Relaxed surfaces of BaTaO3 (Pn-3)

Miller indices refer to the conventional cell with roughly a = 9.6 Å. A slab's termination, or an adsorbate's site, needn't be the most stable one. Unless it was free, the lattice is the bulk crystal's, which may come from another functional.

A (100) slab with Ba8O10 beyond the crystal's formula (Ba36O94Ta28, net moment 3.7 μB), relaxed in r2SCAN:
158
Lattice="9.711 0 0 0 19.422 0 0 0 30.3665" pbc="T T F"
Ba 2.01 6.147 6.999
O 1.091 4.22 7.92
O 7.883 5.024 8.217
O 8.836 15.598 8.371
O 1.718 14.059 8.456
O 0.299 6.681 8.924
Ta 9.474 4.742 9.159
Ba 3.42 15.769 9.197
Ba 6.003 3.844 9.268
O 9.081 12.641 9.343
Ta 0.075 14.38 9.332
Ba 7.427 7.444 9.451
Ba 6.419 13.215 9.477
Ba 2.194 2.502 9.739
O 9.289 2.914 9.729
O 6.228 0.027 9.91
O 3.5 9.746 9.866
O 3.207 0.087 10.004
O 6.486 9.821 9.963
Ba 7.245 17.006 9.977
Ba 2.356 12.01 10.149
Ba 1.995 7.7 10.626
O 1.312 4.88 10.763
O 8.117 5.222 10.85
O 8.283 14.726 10.826
O 1.298 15 10.815
Ta 4.946 9.813 11.032
Ta 4.758 19.404 11.049
O 4.857 14.635 11.069
O 4.866 2.098 11.223
O 4.884 11.778 11.166
O 4.716 17.439 11.169
Ba 7.981 1.506 11.292
O 4.958 7.76 11.309
O 4.925 4.902 11.45
Ba 8.211 11.237 11.47
Ba 1.663 17.857 11.5
O 2.824 13.164 12.546
O 2.785 3.349 12.645
Ta 1.464 4.814 12.646
O 6.081 0.058 12.742
Ta 4.798 3.344 12.727
Ta 8.165 4.982 12.735
O 2.848 6.291 12.687
Ta 4.861 6.446 12.718
O 3.561 9.746 12.719
O 0 13.047 12.707
O 6.794 13.224 12.714
Ta 4.808 13.292 12.714
Ta 4.865 15.945 12.698
O 3.434 -0.001 12.808
O 6.836 3.471 12.757
O 9.627 3.57 12.769
O 6.248 9.837 12.813
Ta 1.325 14.625 12.782
Ta 8.359 14.67 12.756
O 6.83 16.101 12.754
O 0.03 6.219 12.889
O 2.881 16.027 12.854
O 6.834 6.389 13.033
O 0.039 16.225 12.978
O 4.759 4.858 14.062
Ba 1.461 11.268 14.066
Ba 1.451 1.44 14.168
O 4.777 2.07 14.201
O 4.765 7.739 14.195
Ba 8.282 8.378 14.204
Ta 4.84 9.837 14.162
O 4.771 11.783 14.234
Ba 8.23 17.957 14.187
Ta 4.807 19.35 14.229
O 4.781 14.603 14.329
O 4.897 17.432 14.264
O 1.508 4.789 14.762
O 8.269 4.845 14.817
O 1.465 14.436 14.779
O 8.27 14.593 14.798
Ba 2.181 7.551 14.924
Ba 7.283 2.428 15.183
Ba 7.283 12.139 15.183
Ba 2.675 16.726 15.443
O 6.297 0.011 15.549
O 3.348 0.067 15.605
O 6.297 9.684 15.568
O 3.391 9.842 15.587
O 0.074 9.675 16.037
Ta 0.049 4.927 16.138
O 9.669 6.845 16.103
O 0.084 12.495 16.132
O 0.078 2.786 16.165
Ba 3.404 3.416 16.198
Ba 6.337 6.32 16.179
Ta 0.016 14.44 16.204
Ba 6.284 15.899 16.162
O 0.091 16.538 16.172
Ba 3.395 13.01 16.3
O 0.096 19.42 16.305
O 7.732 17.888 17.333
O 4.817 8.053 17.389
O 1.975 8.25 17.513
O 4.826 18.058 17.478
O 4.939 1.285 17.597
O 7.73 1.384 17.609
Ta 0.058 1.511 17.639
O 8.486 4.797 17.625
O 1.422 4.857 17.559
O 7.736 8.176 17.613
Ta 6.207 9.607 17.61
Ta 3.531 9.653 17.585
O 8.318 14.44 17.554
O 1.294 14.531 17.648
Ta 9.706 17.832 17.649
Ta 6.401 19.295 17.632
Ta 3.391 0.042 17.72
O 2.07 1.507 17.721
Ta 9.701 8.333 17.668
Ta 0.047 10.985 17.653
O 7.772 11.054 17.652
O 4.856 11.231 17.66
O 2.007 17.986 17.679
O 2.031 11.113 17.82
Ba 3.193 6.42 18.867
Ba 6.356 13.041 18.897
O 9.642 19.375 18.916
O 9.7 2.757 19.144
Ba 6.585 3.349 19.074
O 9.608 16.518 19.057
O 0.139 6.838 19.197
O 9.683 12.5 19.201
Ta 0.097 4.873 19.317
O 9.71 9.642 19.297
Ta 9.62 14.464 19.335
O 6.284 9.551 19.54
O 6.449 19.055 19.516
O 3.558 9.278 19.552
O 3.544 19.397 19.604
Ba 2.861 16.577 19.741
Ba 2.499 12.267 20.218
O 1.648 4.768 20.362
Ba 7.322 7.271 20.389
O 8.081 14.457 20.404
O 8.339 4.828 20.457
O 1.356 14.532 20.5
O 5.277 1.942 20.637
Ba 2.661 2.354 20.628
Ba 8.147 11.062 20.889
Ba 7.139 16.833 20.915
Ta 4.781 9.898 21.034
O 5.486 11.637 21.024
Ba 8.563 1.012 21.098
Ta 5.092 0.114 21.208
Ba 1.435 8.509 21.169
O 4.556 17.596 21.442
O 3.137 10.218 21.91
O 5.73 8.679 21.996
O 6.684 19.254 22.149
O 3.764 0.635 22.447
Ba 2.845 18.13 23.367

A (100) slab with Ba10O10 beyond the crystal's formula (Ba34O82Ta24, net moment 3.6 μB), relaxed in r2SCAN:
140
Lattice="9.711 0 0 0 19.422 0 0 0 27.4281" pbc="T T F"
Ba 8.228 1.266 8.004
Ba 1.391 18.03 8.014
Ba 1.276 8.485 8.097
O 4.919 1.485 8.53
Ba 2.386 2.322 8.536
O 4.642 8.35 8.512
O 4.703 11.306 8.595
Ba 2.241 12.281 8.624
O 4.808 17.88 8.618
Ba 7.068 7.287 8.654
Ba 7.238 16.932 8.769
O 9.62 3.132 9.186
O 9.659 6.673 9.198
O 0.079 16.194 9.215
Ba 6.886 12.615 9.311
O 9.605 12.951 9.315
O 0.014 0.021 9.693
Ta 4.872 0.014 9.692
Ta 4.693 9.804 9.68
O 2.85 0.023 9.78
O 6.758 9.749 9.827
O 2.689 9.817 9.806
O 6.88 19.35 9.793
O 5.809 5.725 9.906
Ba 3.467 6.347 9.859
Ba 6.25 3.329 9.977
O 9.672 9.704 10.013
Ba 3.445 16.246 10.163
Ta 0.005 3.332 11.04
O 1.304 4.898 11.072
Ta 9.691 6.422 11.063
Ta 0.005 13.256 11.14
Ta 0.025 15.905 11.065
O 1.502 2.061 11.205
O 8.416 4.867 11.159
O 1.458 7.76 11.24
Ta 8.126 9.754 11.204
O 1.622 14.547 11.196
O 8.131 14.572 11.209
O 8.264 17.413 11.217
Ta 1.359 0.011 11.301
O 8.269 1.978 11.262
O 8.175 7.712 11.277
O 1.527 11.738 11.28
O 8.183 11.682 11.318
O 1.449 17.489 11.31
Ta 8.382 19.341 11.329
O 4.938 1.303 11.374
O 4.673 8.418 11.369
Ta 1.464 9.824 11.425
O 4.831 11.055 11.395
O 4.823 18.04 11.413
Ba 6.253 6.175 12.463
Ba 3.431 13.061 12.569
Ba 3.429 3.303 12.722
O 9.654 9.762 12.651
Ba 6.483 16.15 12.738
O 2.859 0.109 12.797
O 6.853 9.667 12.767
O 6.881 19.321 12.838
O 0.021 0.038 12.904
O 2.767 9.749 12.866
Ta 4.856 9.691 12.852
Ta 4.871 19.399 12.885
O 0.023 3.421 13.2
O 0.023 6.339 13.201
O 9.651 15.991 13.22
O 0.048 13.107 13.269
Ba 2.606 7.069 13.564
Ba 7.283 2.428 13.714
Ba 7.283 12.139 13.714
Ba 2.249 17.209 13.864
O 4.833 1.435 14.228
O 4.915 8.287 14.208
O 4.808 11.171 14.159
O 4.832 17.938 14.227
O 4.834 4.818 14.524
Ta 9.696 4.878 14.543
O 1.997 4.747 14.631
O 7.685 4.956 14.59
O 2.088 14.528 14.562
Ta -0.001 14.586 14.576
Ba 1.427 1.552 14.706
Ba 8.083 8.128 14.69
O 7.713 14.61 14.661
O 4.913 14.515 14.777
Ba 1.425 11.217 14.859
Ba 8.314 18.102 14.965
O 0.032 6.237 16.015
O 0.025 13.222 16.033
Ta 3.392 14.453 16.003
O 9.628 3.552 16.054
Ta 3.497 4.844 16.127
Ta 6.185 4.936 16.1
O 3.407 6.789 16.118
O 3.329 12.54 16.148
O 6.383 12.596 16.11
O 0.183 15.86 16.059
O 3.354 2.795 16.223
O 6.297 2.878 16.166
O 6.303 6.865 16.211
O 3.233 9.73 16.232
O 6.436 9.706 16.219
Ta 6.44 14.523 16.224
O 3.397 16.517 16.188
O 6.392 16.566 16.151
Ta 4.851 11.022 16.288
O 6.15 19.411 16.27
Ta 4.85 1.523 16.388
Ta 4.83 8.372 16.363
Ta 4.876 17.856 16.366
O 3.552 19.379 16.356
Ba 1.411 8.031 17.265
O 4.895 14.573 17.415
Ba 8.317 1.526 17.451
O 8.758 18.553 17.522
O 2.006 4.832 17.649
O 7.686 4.927 17.635
O 2.167 14.46 17.622
O 7.809 14.528 17.601
Ba 1.388 17.931 17.569
O 4.841 4.835 17.735
Ta 9.694 4.841 17.736
Ta 0.162 14.474 17.749
O 4.961 11.326 18.114
Ba 7.681 11.663 18.117
O 4.946 1.723 18.242
O 4.777 8.083 18.213
O 4.907 17.605 18.23
Ba 7.329 7.345 18.659
O 0.047 6.398 18.81
Ba 2.615 11.997 18.804
O 0.152 12.971 18.833
Ba 7.499 16.99 18.774
Ba 2.47 2.533 18.892
O 9.647 3.371 18.898
O 0.213 15.927 18.916
Ba 3.58 15.792 19.331
Ba 6.338 3.589 19.424
Ba 3.465 6.247 19.414

A (100) slab with Ba10O10 beyond the crystal's formula (Ba36O88Ta26, net moment 3.7 μB), relaxed in r2SCAN:
150
Lattice="9.711 0 0 0 19.422 0 0 0 30.3665" pbc="T T F"
Ba 6.185 7.286 7.33
O 4.213 8.329 8.053
O 5.094 11.268 8.166
O 6.694 9.162 8.991
Ta 4.767 9.745 9.187
Ba 3.626 12.939 9.269
Ba 3.688 3.779 9.416
Ba 6.342 15.927 9.355
Ba 7.423 11.823 9.489
O 2.921 10.158 9.657
O 0.075 12.996 9.895
O 9.661 15.994 9.919
Ba 7.34 2.637 9.967
Ba 2.433 7.533 9.958
Ba 2.409 16.987 9.961
O 0.012 3.469 10.089
O 0.066 6.437 10.076
O 4.819 1.871 10.613
O 4.923 17.652 10.585
O 5.213 11.144 10.831
O 4.827 8.346 10.855
Ba 7.736 7.918 10.989
Ta 0.014 14.48 11.018
Ta 0.043 4.976 11.216
O 2.061 14.536 11.169
O 7.697 14.49 11.184
O 2.075 4.869 11.284
O 4.915 14.531 11.337
Ba 1.474 1.729 11.362
O 7.733 4.936 11.358
Ba 1.498 11.241 11.436
O 4.834 4.852 11.488
Ba 8.347 17.813 11.462
Ta 4.891 17.882 12.446
O 3.573 0.022 12.475
O 6.19 0.01 12.488
Ta 4.876 1.565 12.47
O 3.359 16.602 12.572
O 6.402 2.832 12.658
Ta 4.939 11.031 12.724
O 3.473 12.601 12.698
O 0.07 13.232 12.738
Ta 6.41 14.438 12.688
Ta 3.367 14.55 12.665
O 0.026 15.876 12.689
O 6.358 16.566 12.678
O 3.394 2.864 12.758
Ta 6.374 4.887 12.755
Ta 3.333 4.975 12.827
O 6.234 6.811 12.836
O 3.286 6.896 12.76
Ta 4.8 8.384 12.758
O 0.097 3.55 12.902
O 9.669 6.202 12.926
O 3.289 9.792 12.876
O 6.393 12.554 12.881
O 6.439 9.573 12.999
O 4.886 14.649 14.007
Ba 1.501 17.971 14.05
Ba 8.256 1.444 14.123
O 4.829 4.815 14.118
Ba 1.446 8.223 14.139
Ba 8.249 11.172 14.109
Ta 0.033 14.596 14.192
O 2.078 14.615 14.153
O 7.732 14.555 14.163
O 7.66 4.814 14.286
O 2.033 4.92 14.319
Ta 9.687 4.841 14.401
O 4.932 1.45 14.632
O 4.802 17.991 14.609
O 4.883 11.141 14.822
O 4.739 8.223 14.859
Ba 7.425 7.441 15.063
Ba 2.428 2.428 15.183
Ba 2.428 12.139 15.183
Ba 7.141 16.836 15.303
O 9.684 13.136 15.544
O 0.116 16.054 15.507
O 9.635 3.405 15.735
O 0.054 6.287 15.757
Ta 4.879 0.015 15.965
O 2.823 19.358 16.047
O 6.906 0.041 16.081
O 0.026 0.041 16.249
Ba 6.311 3.411 16.244
O 2.777 9.662 16.213
Ta 4.823 9.682 16.174
O 6.834 9.722 16.204
Ba 3.409 16.054 16.227
Ba 3.355 6.307 16.317
Ba 6.318 13.105 16.257
O 9.681 9.629 16.36
O 8.128 14.705 17.368
O 4.897 18.076 17.44
O 4.759 1.305 17.465
O 8.174 11.724 17.485
O 1.566 14.485 17.49
O 8.333 17.467 17.53
Ta 1.523 19.303 17.54
O 1.461 1.992 17.609
O 4.785 11.045 17.628
Ta 9.628 13.246 17.643
Ta 0.056 15.893 17.609
O 1.57 17.382 17.607
Ta 8.192 19.391 17.612
O 8.165 2.024 17.709
O 8.208 7.712 17.688
O 4.829 8.402 17.677
Ta 1.488 9.727 17.701
Ta 8.156 9.84 17.678
O 1.383 11.677 17.668
O 1.497 7.675 17.795
Ta 9.691 3.29 17.896
O 1.282 4.833 17.891
O 8.376 4.845 17.879
Ta 9.675 6.396 17.921
O 0.021 0.004 18.879
Ba 6.22 6.464 18.905
Ba 3.357 13.036 18.93
Ba 3.381 3.126 19.004
O 9.651 9.747 19.029
O 6.834 19.341 19.009
O 2.78 19.409 19.082
O 2.794 9.741 19.198
O 6.87 9.788 19.183
Ta 4.813 19.301 19.15
Ta 4.841 9.797 19.349
Ba 6.83 16.359 19.377
O 9.353 13.134 19.536
O 0.028 15.931 19.511
O 0.037 2.985 19.753
O 9.643 6.625 19.782
O 4.844 1.387 20.277
O 4.789 17.841 20.291
Ba 7.227 2.219 20.4
Ba 2.447 7.29 20.405
O 4.905 8.283 20.448
Ba 2.422 16.744 20.409
O 4.781 11.282 20.471
O 1.935 14.119 20.709
Ba 7.144 12.454 20.878
Ba 1.167 1.077 20.951
Ba 8.224 8.35 21.011
Ba 1.23 11.339 21.098
Ta 0.089 14.533 21.18
O 7.872 15.116 21.376
O 9.472 13.01 22.2
O 0.642 15.948 22.314
Ba 8.382 16.991 23.037

A (100) slab with Ba12O10 beyond the crystal's formula (Ba36O82Ta24, net moment 4.3 μB), relaxed in r2SCAN:
142
Lattice="9.711 0 0 0 19.422 0 0 0 27.4281" pbc="T T F"
Ba 1.347 11.16 7.94
Ba 1.337 1.423 7.959
Ba 8.398 8.309 7.963
Ba 8.463 17.891 7.96
O 1.38 4.729 8.492
Ba 7.281 12.216 8.535
Ba 7.291 2.347 8.573
O 8.109 4.825 8.572
O 1.516 14.5 8.572
O 8.218 14.689 8.568
Ba 2.471 7.128 8.659
Ba 2.48 16.945 8.659
O 3.121 0.049 9.231
O 6.584 9.718 9.196
O 3.111 9.757 9.212
O 6.628 19.253 9.231
Ta 9.637 4.82 9.665
O 0.003 9.722 9.67
Ta 0.012 14.566 9.7
O 9.706 19.4 9.705
O 9.634 2.794 9.775
O 0.002 6.848 9.767
O 9.654 12.554 9.762
O 0.084 16.584 9.81
Ba 3.25 3.517 9.928
O 3.987 5.8 10.011
Ba 6.356 6.247 9.962
Ba 3.239 13.199 10.044
Ba 6.494 15.97 10.076
Ta 6.37 9.769 11.045
Ta 3.349 0.02 11.079
O 4.881 1.318 11.096
O 4.87 8.449 11.146
Ta 3.324 9.713 11.054
O 4.834 11.073 11.111
O 4.858 18.093 11.141
Ta 6.394 19.386 11.084
O 7.674 1.475 11.223
O 7.719 8.292 11.227
O 7.672 11.245 11.248
Ta 9.669 1.336 11.303
O 1.965 1.447 11.288
O 2.008 8.242 11.263
Ta 0.012 8.355 11.273
Ta 9.662 11.062 11.28
O 1.957 11.175 11.261
O 2.052 17.937 11.255
O 7.762 17.943 11.329
Ta 0.071 18.067 11.328
O 1.273 4.766 11.352
O 8.303 4.892 11.393
O 1.343 14.494 11.388
O 8.37 14.633 11.387
Ba 3.422 6.234 12.505
Ba 6.314 3.371 12.731
O 9.626 2.829 12.794
Ta 9.686 4.847 12.835
O 0.007 6.865 12.76
O 9.651 12.546 12.788
Ba 6.298 13.154 12.764
Ba 3.357 16.085 12.816
O 0.107 16.57 12.825
O 9.703 9.708 12.851
Ta 0.001 14.564 12.878
O 9.684 19.415 12.902
O 6.329 0.042 13.205
O 3.401 9.718 13.201
O 6.314 9.754 13.204
O 3.432 19.394 13.224
Ba 7.182 7.204 13.603
Ba 2.428 2.428 13.714
Ba 2.428 12.139 13.714
Ba 7.385 17.073 13.825
O 8.237 4.813 14.223
O 1.424 4.883 14.204
O 8.253 14.524 14.224
O 1.454 14.56 14.227
O 4.883 4.863 14.526
Ta 4.88 0.009 14.594
O 4.941 2.026 14.634
O 4.749 7.707 14.603
Ba 1.498 8.192 14.612
Ta 4.854 9.713 14.551
O 4.916 11.731 14.641
O 4.864 14.569 14.577
Ba 8.253 1.485 14.697
Ba 8.268 11.123 14.664
O 4.848 17.413 14.668
Ba 1.434 18.043 14.924
O 6.196 9.644 16.042
O 3.512 9.784 16.04
O 6.264 19.385 16.035
O 3.582 0.089 16.076
O 2.891 3.409 16.14
Ta 4.897 3.519 16.125
Ta 4.784 6.211 16.1
O 6.804 6.335 16.099
Ta 4.904 13.215 16.149
O 6.893 3.381 16.205
O 2.803 6.341 16.173
O 6.895 13.032 16.18
O 2.898 13.102 16.167
Ta 4.843 15.923 16.156
O 2.847 16.036 16.165
O 6.847 15.985 16.201
O 9.686 3.538 16.333
Ta 1.506 4.835 16.349
Ta 8.173 4.892 16.344
O 9.708 6.185 16.287
O 0.021 13.204 16.317
O 9.696 15.829 16.282
Ta 8.197 14.508 16.383
Ta 1.532 14.564 16.374
Ba 8.072 8.307 17.353
Ba 1.617 11.079 17.384
O 0.868 18.477 17.417
Ba 1.606 1.339 17.5
Ba 8.211 18.031 17.467
O 4.772 7.694 17.618
O 4.933 2.061 17.653
O 4.86 4.877 17.723
Ta 4.843 9.712 17.728
O 4.912 11.724 17.666
O 4.853 17.43 17.661
Ta 4.929 0.035 17.763
O 4.853 14.556 17.758
O 1.734 4.807 18.197
O 7.938 5.025 18.197
O 1.744 14.52 18.216
O 7.983 14.559 18.232
Ba 2.375 7.332 18.769
Ba 2.385 17.149 18.769
O 6.457 0.031 18.856
O 3.476 0.127 18.937
Ba 7.275 2.508 18.855
O 6.349 9.588 18.86
O 3.339 9.777 18.857
Ba 7.285 12.061 18.893
Ba 3.518 3.432 19.47
Ba 6.104 6.387 19.468
Ba 3.508 13.117 19.488
Ba 6.169 15.968 19.465

A (100) slab with Ba10O6 beyond the crystal's formula (Ba36O84Ta26, net moment 10 μB), relaxed in r2SCAN:
146
Lattice="9.711 0 0 0 19.422 0 0 0 27.6337" pbc="T T F"
O 3.089 0.129 8.007
Ba 3.444 3.613 8.043
Ba 6.334 6.129 8.044
O 6.616 19.34 8.006
Ba 3.385 13.276 8.08
Ba 6.26 15.793 8.061
O 0.225 3.368 8.562
O 0.033 6.383 8.633
O 9.5 16.093 8.624
Ta 4.852 0.013 8.66
Ba 7.507 2.357 8.736
O 9.702 13.085 8.676
Ba 2.205 17.082 8.744
Ba 2.472 7.393 8.815
Ba 7.307 12.06 8.807
O 5.048 7.956 9.33
O 4.76 11.449 9.304
O 4.784 17.619 9.336
O 4.915 1.823 9.351
Ta 0.116 4.848 9.717
O 2.115 4.947 9.85
O 4.929 4.884 9.783
O 4.794 14.543 9.795
Ta 9.609 14.608 9.788
O 7.798 4.828 9.859
O 7.609 14.494 9.871
O 1.927 14.611 9.884
Ba 8.096 17.921 9.942
Ba 1.616 1.545 9.997
Ba 8.324 8.008 10.124
Ba 1.362 11.429 10.121
Ta 4.943 8.168 11.196
O 3.553 9.687 11.212
O 6.204 9.744 11.206
Ta 4.828 11.262 11.159
O 3.437 6.9 11.338
O 6.242 16.532 11.347
Ta 4.794 18.14 11.343
Ta 4.906 1.282 11.36
O 6.407 2.812 11.36
O 3.468 2.915 11.387
O 0.17 3.516 11.409
Ta 6.293 4.728 11.379
Ta 3.595 4.838 11.4
O 0.047 6.223 11.424
O 6.389 6.832 11.438
O 6.306 12.543 11.356
O 3.372 12.585 11.376
Ta 6.129 14.608 11.414
Ta 3.429 14.701 11.39
O 3.293 16.613 11.365
O 3.18 0.067 11.496
O 9.665 13.234 11.474
O 9.562 15.938 11.464
O 6.52 19.334 11.565
Ba 8.27 1.534 12.783
O 7.798 4.76 12.84
Ba 8.215 11.116 12.843
Ba 1.441 17.958 12.794
Ta 0.076 4.887 12.867
O 2.08 4.922 12.885
Ba 1.545 8.284 12.854
O 1.936 14.622 12.879
O 7.628 14.582 12.923
O 4.962 4.909 12.99
O 4.763 14.516 12.978
Ta 9.638 14.56 12.961
O 4.869 8.262 13.318
O 4.915 11.157 13.329
O 4.849 1.448 13.387
O 4.787 17.942 13.389
Ba 7.434 17.247 13.6
Ba 2.428 2.428 13.817
Ba 2.428 12.139 13.817
Ba 7.132 7.031 14.034
O 0.006 3.407 14.247
O 0.068 6.336 14.245
O 9.651 13.12 14.304
O 9.698 16.016 14.316
O 9.604 19.368 14.644
Ta 4.929 9.717 14.672
O 6.939 9.696 14.711
O 0.093 9.762 14.655
O 2.776 19.356 14.748
O 6.768 0.096 14.794
Ba 3.414 6.32 14.84
O 2.92 9.656 14.755
Ba 6.351 13.161 14.791
Ba 3.311 15.993 14.779
Ta 4.78 19.391 14.766
Ba 6.296 3.322 14.851
O 1.676 4.789 16.137
O 8.047 4.943 16.069
Ta 1.26 0.017 16.234
O 4.686 1.34 16.225
O 1.388 1.941 16.247
O 5.005 8.34 16.17
Ta 1.427 9.576 16.244
Ta 8.438 9.67 16.22
O 4.902 11.044 16.16
O 8.177 17.445 16.196
O 4.808 18.054 16.21
Ta 8.274 0.128 16.255
O 8.159 2.043 16.274
Ta 9.66 3.574 16.273
Ta 0.062 6.138 16.29
O 1.563 7.665 16.269
O 8.324 7.745 16.287
O 1.484 11.692 16.258
O 8.261 11.734 16.278
O 1.419 17.377 16.295
O 8.362 14.534 16.427
O 1.302 14.591 16.421
Ta 9.624 16.11 16.438
Ta 0.028 13.015 16.475
Ba 3.493 12.849 17.513
Ba 6.242 16.27 17.51
Ba 3.239 3.311 17.637
Ba 6.471 6.356 17.692
O 6.768 0.028 17.774
O 0.061 9.735 17.838
O 2.929 9.667 17.75
Ta 4.957 9.669 17.846
O 6.958 9.783 17.762
O 2.74 19.331 17.784
Ta 4.739 0.007 17.917
O 9.637 19.394 17.851
O 9.652 3.033 18.282
O 0.072 6.659 18.298
O 0.095 12.828 18.33
O 9.519 16.322 18.303
Ba 7.259 12.217 18.827
Ba 2.383 16.885 18.819
Ba 7.06 2.498 18.898
Ba 2.651 7.196 18.89
Ta 0.004 4.843 18.974
O 5.066 8.185 19.01
O 4.865 11.193 18.958
O 4.822 17.894 19
O 4.631 1.487 19.072
Ba 1.411 1.242 19.591
O 1.766 4.727 19.627
O 7.951 4.937 19.628
Ba 8.307 8.484 19.573
Ba 1.47 11.001 19.554
Ba 8.232 18.148 19.589
